Relaxed crystal structures

P4O3S6 (P21/m), relaxed in r2SCAN+rVV10:
{"group": "P2_1/m", "cell": {"a": 6.554, "b": 12.172, "c": 7.035, "beta": 103.55}, "sites": [["P", "2e", 0.2022, 0.25, 0.31], ["P", "2e", 0.7121, 0.25, 0.5306], ["P", "4f", 0.319, 0.1287, 0.682], ["O", "2e", 0.2994, 0.25, 0.7707], ["O", "4f", 0.2003, 0.1473, 0.4553], ["S", "2e", 0.497, 0.25, 0.2508], ["S", "2e", 0.9768, 0.25, 0.0868], ["S", "4f", 0.2058, 0.0144, 0.8063], ["S", "4f", 0.366, 0.6102, 0.3167]]}
